Relaxed crystal structures

NaAlGeSe4 (I-4), relaxed in r2SCAN+rVV10:
{"group": "I-4", "cell": {"a": 6.483, "c": 9.05}, "sites": [["Na", "2a", 0, 0, 0], ["Al", "2b", 0, 0, 0.5], ["Ge", "2c", 0, 0.5, 0.25], ["Se", "8g", 0.2604, 0.297, 0.1376]]}

NaInGeSe4 (I-4), relaxed in r2SCAN+rVV10:
{"group": "I-4", "cell": {"a": 6.49, "c": 9.146}, "sites": [["Na", "2a", 0, 0, 0], ["Ge", "2b", 0, 0, 0.5], ["In", "2c", 0, 0.5, 0.25], ["Se", "8g", 0.2976, 0.2756, 0.1429]]}

NaLiGa2Ge2Se8 (P-4), relaxed in r2SCAN+rVV10:
{"group": "P-4", "cell": {"a": 6.218, "c": 9.476}, "sites": [["Na", "1a", 0, 0, 0], ["Li", "1d", 0.5, 0.5, 0.5], ["Ga", "1b", 0, 0, 0.5], ["Ga", "1c", 0.5, 0.5, 0], ["Ge", "2g", 0, 0.5, 0.2536], ["Se", "4h", 0.265, 0.2845, 0.1434], ["Se", "4h", 0.755, 0.7779, 0.632]]}

NaGaGe2Se6 (Cc), relaxed in r2SCAN+rVV10:
{"group": "Cc", "cell": {"a": 7.247, "b": 12.573, "c": 12.611, "beta": 109.32}, "sites": [["Na", "4a", 0.42, 0.0567, 0.12], ["Ga", "4a", -0.1107, 0.8821, 0.0237], ["Ge", "4a", 0.0338, -0.0092, 0.3112], ["Ge", "4a", 0.7802, 0.7473, 0.7583], ["Se", "4a", 0.7651, 0.9071, 0.1771], ["Se", "4a", 0.61, 0.8251, 0.8669], ["Se", "4a", 0.0019, 0.0534, 0.9856], ["Se", "4a", 0.128, 0.7406, 0.0636], ["Se", "4a", 0.3517, 0.9341, 0.3124], ["Se", "4a", 0.0904, 0.8265, 0.7833]]}

KGaGeSe4 (I-4), relaxed in r2SCAN+rVV10:
{"group": "I-4", "cell": {"a": 6.876, "c": 8.548}, "sites": [["K", "2a", 0, 0, 0], ["Ge", "2b", 0, 0, 0.5], ["Ga", "2c", 0, 0.5, 0.25], ["Se", "8g", 0.278, 0.3184, 0.1521]]}

KGaGeSe4 (I-4), relaxed in r2SCAN+rVV10:
{"group": "I-4", "cell": {"a": 6.916, "c": 8.671}, "sites": [["K", "2a", 0, 0, 0], ["Ga", "2b", 0, 0, 0.5], ["Ge", "2c", 0, 0.5, 0.25], ["Se", "8g", 0.2648, 0.3221, 0.1465]]}

Na4In3GaGe4Se16 (P-4), relaxed in r2SCAN+rVV10:
{"group": "P-4", "cell": {"a": 9.147, "c": 9.128}, "sites": [["Ga", "1a", 0, 0, 0], ["In", "1c", 0.5, 0.5, 0], ["In", "2g", 0, 0.5, 0.5063], ["Ge", "4h", 0.2443, 0.2524, 0.2466], ["Na", "4h", 0.2479, 0.2459, 0.7582], ["Se", "4h", 0.0377, 0.758, 0.8978], ["Se", "4h", 0.5342, 0.2356, 0.8974], ["Se", "4h", 0.0351, 0.2401, 0.3962], ["Se", "4h", 0.74, 0.4636, 0.6177]]}

NaInGeSe4 (I222), relaxed in r2SCAN+rVV10:
{"group": "I222", "cell": {"a": 8.042, "b": 7.467, "c": 6.496}, "sites": [["Na", "2a", 0, 0, 0], ["In", "2b", 0.5, 0, 0], ["Ge", "2d", 0, 0.5, 0], ["Se", "8k", 0.1628, 0.3194, 0.2235]]}

NaInGeSe4 (P1), relaxed in r2SCAN+rVV10:
{"group": "P1", "cell": {"a": 7.467, "b": 7.576, "c": 12.828, "alpha": 97.85, "beta": 97.23, "gamma": 119.97}, "sites": [["Na", "1a", 0.5, 0.6, 0.1], ["Na", "1a", 0.5497, 0.4905, 0.5803], ["Na", "1a", 0.7225, 0.1709, 0.8825], ["In", "1a", 0.1078, 0.8854, -0.008], ["In", "1a", 0.8521, 0.141, 0.4906], ["In", "1a", 0.0933, 0.6494, 0.7042], ["Ge", "1a", 0.1373, 0.1321, 0.2745], ["Ge", "1a", 0.1538, 0.1943, 0.7699], ["Ge", "1a", 0.623, 0.1215, 0.216], ["Se", "1a", -0.0345, 0.7937, 0.1628], ["Se", "1a", 0.7966, -0.0013, 0.6676], ["Se", "1a", 0.8495, 0.5741, 0.8378], ["Se", "1a", 0.5297, 0.8819, 0.3257], ["Se", "1a", 0.1323, 0.225, 0.955], ["Se", "1a", 0.1645, 0.0963, 0.4527], ["Se", "1a", 0.488, 0.94, 0.0316], ["Se", "1a", 0.9024, 0.5033, 0.5061], ["Se", "1a", 0.4987, 0.3562, 0.2576], ["Se", "1a", 0.3666, 0.5456, 0.7594], ["Se", "1a", 0.3524, 1.0501, 0.7196], ["Se", "1a", 0.9985, 0.3468, 0.2319]]}

NaInGeSe4 (P21), relaxed in r2SCAN+rVV10:
{"group": "P2_1", "cell": {"a": 7.376, "b": 17.344, "c": 7.316, "beta": 116.67}, "sites": [["Na", "2a", 0.0626, 0, 0.2877], ["Na", "2a", 0.5362, 0.2987, 0.3421], ["In", "2a", 0.117, 0.185, 0.8191], ["In", "2a", 0.3848, 0.9847, 0.982], ["Ge", "2a", 0.1491, 0.8242, -0.0113], ["Ge", "2a", 0.3966, 0.6346, 0.2256], ["Se", "2a", 0.1119, 0.8968, 0.6983], ["Se", "2a", 0.1465, 0.3252, 0.96], ["Se", "2a", 0.2508, 0.6567, 0.4455], ["Se", "2a", 0.2801, 0.0983, 0.1292], ["Se", "2a", 0.2438, 0.7029, 0.9085], ["Se", "2a", 0.2616, 0.1634, 0.5617], ["Se", "2a", 0.325, 0.5043, 0.1188], ["Se", "2a", 0.4162, 0.8836, 0.2708]]}

NaInGeSe4 (Pnma), relaxed in r2SCAN+rVV10:
{"group": "Pnma", "cell": {"a": 14.415, "b": 8.162, "c": 6.417}, "sites": [["Na", "4c", 0.2353, 0.25, 0.4968], ["In", "4a", 0, 0, 0], ["Ge", "4c", 0.4203, 0.25, 0.098], ["Se", "4c", 0.0706, 0.25, 0.2393], ["Se", "4c", 0.4097, 0.25, 0.7339], ["Se", "8d", 0.1492, 0.5152, 0.7449]]}
